Relaxed structures: P63/mmc WSe2(0001) on I-42d CuInSe2(101)

8 cells of WSe2(0001) on 2 of CuInSe2(101), with [1-100] along [010]; the film is strained by +1.2% and −1.7% in the plane and +0.4% along its normal. The learned potential PET-MAD placed the film on the substrate, for up to three pairs of terminations. DFT then relaxed up to 6 Å on each side of the interface, with the rest of the substrate held and the rest of the film rigid, and the same atoms of each slab alone.

The interface (20 Cu, 20 In, 104 Se and 32 W atoms), relaxed in r2SCAN+rVV10:
176
Lattice="5.7861 0 0 0 12.9748 0 0 0 64" pbc="T T F"
Se 1.385 5.8 6.574
Se 4.278 12.288 6.574
Se 4.601 3.359 7.742
Se 1.708 9.846 7.742
In 3.33 1.174 7.95
In 0.437 7.661 7.95
In 2.916 5.156 8.516
In 0.023 11.643 8.516
Se 1.32 0.78 9.477
Se 4.214 7.267 9.477
Cu 5.642 2.715 9.799
Cu 2.749 9.202 9.799
Se 1.292 4.567 10.512
Se 4.185 11.055 10.512
Cu 2.911 0.029 11.141
Cu 0.018 6.517 11.141
Se 4.328 1.921 11.668
Se 1.435 8.408 11.668
In 2.893 3.944 12.463
In 0 10.431 12.463
Se 4.514 5.888 13.11
Se 1.621 12.376 13.11
In 0 1.345 13.758
In 2.893 7.833 13.758
Se 1.446 3.368 14.561
Se 4.34 9.855 14.561
Cu 0 5.234 15.052
Cu 2.893 11.721 15.052
Se 4.165 0.691 15.7
Se 1.272 7.178 15.7
Cu 2.893 2.635 16.347
Cu 0 9.123 16.347
Se 4.34 4.502 16.838
Se 1.446 10.989 16.838
In 0 0.037 17.642
In 2.893 6.524 17.642
Se 1.621 1.981 18.289
Se 4.514 8.469 18.289
In 0 3.926 18.936
In 2.893 10.413 18.936
Se 1.446 5.948 19.74
Se 4.34 12.435 19.74
Cu 2.893 1.327 20.231
Cu 0 7.814 20.231
Se 4.165 3.271 20.878
Se 1.272 9.759 20.878
Cu 2.893 5.216 21.526
Cu 0 11.703 21.526
Se 1.446 0.595 22.017
Se 4.34 7.082 22.017
In 0 2.617 22.82
In 2.893 9.104 22.82
Se 1.621 4.561 23.468
Se 4.514 11.049 23.468
In 2.893 0.018 24.115
In 0 6.506 24.115
Se 4.34 2.041 24.919
Se 1.446 8.528 24.919
Cu 2.893 3.907 25.41
Cu 0 10.395 25.41
Se 4.165 5.851 26.057
Se 1.272 12.339 26.057
Cu 5.78 1.294 26.686
Cu 2.931 7.819 26.681
Se 1.424 3.171 27.152
Se 4.343 9.69 27.206
In 5.764 5.167 27.998
In 2.846 11.646 28.044
Se 1.506 7.204 28.53
Se 4.485 0.639 28.603
In 2.832 2.565 29.263
In 5.689 9.116 29.381
Se 4.192 4.688 30.051
Cu 3.146 6.861 30.092
Cu 0.371 0.327 30.199
Se 1.42 11.132 30.217
Cu 0.023 3.374 30.915
Se 1.616 1.877 31.395
Se 4.378 8.284 31.389
Cu 2.871 10.009 31.682
Se 2.878 3.849 34.241
Se 5.772 5.469 34.231
Se 2.874 7.077 34.239
Se 2.875 10.334 34.214
Se 5.777 11.964 34.226
Se 2.887 0.602 34.252
Se 5.746 2.232 34.262
Se 0.015 8.718 34.259
W 0.96 0.603 35.907
W 3.841 2.227 35.923
W 0.959 3.852 35.91
W 3.857 5.468 35.91
W 0.964 7.088 35.915
W 3.861 8.709 35.89
W 0.962 10.346 35.91
W 3.862 11.956 35.902
Se 2.877 0.594 37.58
Se 5.771 2.227 37.58
Se 2.873 3.854 37.584
Se 5.772 5.47 37.581
Se 2.887 7.096 37.573
Se 5.773 8.717 37.575
Se 2.887 10.329 37.56
Se 5.771 11.961 37.577
Se 0.954 0.604 40.818
Se 3.847 2.225 40.818
Se 0.954 3.847 40.818
Se 3.847 5.469 40.818
Se 0.954 7.091 40.818
Se 3.847 8.713 40.818
Se 0.954 10.335 40.818
Se 3.847 11.957 40.818
W 2.874 0.604 42.486
W 5.768 2.226 42.486
W 2.874 3.848 42.486
W 5.768 5.47 42.486
W 2.874 7.092 42.486
W 5.768 8.713 42.486
W 2.874 10.335 42.486
W 5.768 11.957 42.486
Se 0.954 0.605 44.155
Se 3.847 2.226 44.155
Se 0.954 3.848 44.155
Se 3.847 5.47 44.155
Se 0.954 7.092 44.155
Se 3.847 8.714 44.155
Se 0.954 10.336 44.155
Se 3.847 11.957 44.155
Se 2.88 0.603 47.389
Se 5.773 2.225 47.389
Se 2.88 3.847 47.389
Se 5.773 5.469 47.389
Se 2.88 7.091 47.389
Se 5.773 8.712 47.389
Se 2.88 10.334 47.389
Se 5.773 11.956 47.389
W 0.959 0.603 49.058
W 3.853 2.225 49.058
W 0.959 3.846 49.058
W 3.853 5.468 49.058
W 0.959 7.09 49.058
W 3.853 8.712 49.058
W 0.959 10.334 49.058
W 3.853 11.956 49.058
Se 2.88 0.603 50.726
Se 5.773 2.225 50.726
Se 2.88 3.846 50.726
Se 5.773 5.468 50.726
Se 2.88 7.09 50.726
Se 5.773 8.712 50.726
Se 2.88 10.334 50.726
Se 5.773 11.956 50.726
Se 0.966 0.594 54.044
Se 3.859 2.216 54.044
Se 0.966 3.838 54.044
Se 3.859 5.459 54.044
Se 0.966 7.081 54.044
Se 3.859 8.703 54.044
Se 0.966 10.325 54.044
Se 3.859 11.947 54.044
W 2.885 0.595 55.708
W 5.778 2.217 55.708
W 2.885 3.839 55.708
W 5.778 5.461 55.708
W 2.885 7.083 55.708
W 5.778 8.704 55.708
W 2.885 10.326 55.708
W 5.778 11.948 55.708
Se 0.962 0.595 57.374
Se 3.855 2.217 57.374
Se 0.962 3.839 57.374
Se 3.855 5.461 57.374
Se 0.962 7.083 57.374
Se 3.855 8.705 57.374
Se 0.962 10.326 57.374
Se 3.855 11.948 57.374

The strained slab of P63/mmc WSe2(0001) alone (64 Se and 32 W atoms), relaxed in r2SCAN+rVV10:
96
Lattice="5.7861 0 0 0 12.9748 0 0 0 38.4" pbc="T T F"
Se 2.855 0.594 7.617
Se 5.749 2.216 7.617
Se 2.855 3.838 7.617
Se 5.749 5.459 7.617
Se 2.856 7.081 7.617
Se 5.748 8.702 7.617
Se 2.856 10.325 7.617
Se 5.748 11.947 7.617
W 0.938 0.594 9.284
W 3.831 2.216 9.283
W 0.938 3.838 9.284
W 3.831 5.459 9.283
W 0.938 7.081 9.283
W 3.831 8.703 9.284
W 0.938 10.325 9.283
W 3.831 11.947 9.284
Se 2.856 0.594 10.952
Se 5.749 2.216 10.952
Se 2.857 3.838 10.952
Se 5.749 5.46 10.952
Se 2.856 7.081 10.952
Se 5.749 8.703 10.952
Se 2.856 10.325 10.952
Se 5.749 11.947 10.952
Se 0.972 0.594 14.245
Se 3.865 2.216 14.245
Se 0.972 3.838 14.245
Se 3.865 5.46 14.245
Se 0.972 7.081 14.245
Se 3.865 8.703 14.245
Se 0.972 10.325 14.245
Se 3.865 11.947 14.245
W 2.892 0.595 15.913
W -0.001 2.216 15.913
W 2.892 3.838 15.913
W -0.001 5.46 15.913
W 2.892 7.082 15.913
W -0.001 8.704 15.913
W 2.892 10.326 15.913
W -0.001 11.948 15.913
Se 0.972 0.595 17.582
Se 3.865 2.217 17.582
Se 0.972 3.839 17.582
Se 3.865 5.46 17.582
Se 0.972 7.082 17.582
Se 3.865 8.704 17.582
Se 0.972 10.326 17.582
Se 3.865 11.948 17.582
Se 2.898 0.594 20.817
Se 0.005 2.216 20.817
Se 2.898 3.837 20.817
Se 0.005 5.459 20.817
Se 2.898 7.081 20.817
Se 0.005 8.703 20.817
Se 2.898 10.325 20.817
Se 0.005 11.947 20.817
W 0.977 0.593 22.485
W 3.87 2.215 22.485
W 0.977 3.837 22.485
W 3.87 5.459 22.485
W 0.977 7.08 22.485
W 3.87 8.702 22.485
W 0.977 10.324 22.485
W 3.87 11.946 22.485
Se 2.898 0.593 24.153
Se 0.004 2.215 24.153
Se 2.898 3.837 24.153
Se 0.004 5.459 24.153
Se 2.898 7.08 24.153
Se 0.004 8.702 24.153
Se 2.898 10.324 24.153
Se 0.004 11.946 24.153
Se 0.984 0.584 27.472
Se 3.877 2.206 27.472
Se 0.984 3.828 27.472
Se 3.877 5.45 27.472
Se 0.984 7.072 27.472
Se 3.877 8.693 27.472
Se 0.984 10.315 27.472
Se 3.877 11.937 27.472
W 2.903 0.586 29.135
W 0.01 2.208 29.135
W 2.903 3.829 29.135
W 0.01 5.451 29.135
W 2.903 7.073 29.135
W 0.01 8.695 29.135
W 2.903 10.317 29.135
W 0.01 11.938 29.135
Se 0.98 0.586 30.801
Se 3.873 2.208 30.801
Se 0.98 3.829 30.801
Se 3.873 5.451 30.801
Se 0.98 7.073 30.801
Se 3.873 8.695 30.801
Se 0.98 10.317 30.801
Se 3.873 11.939 30.801
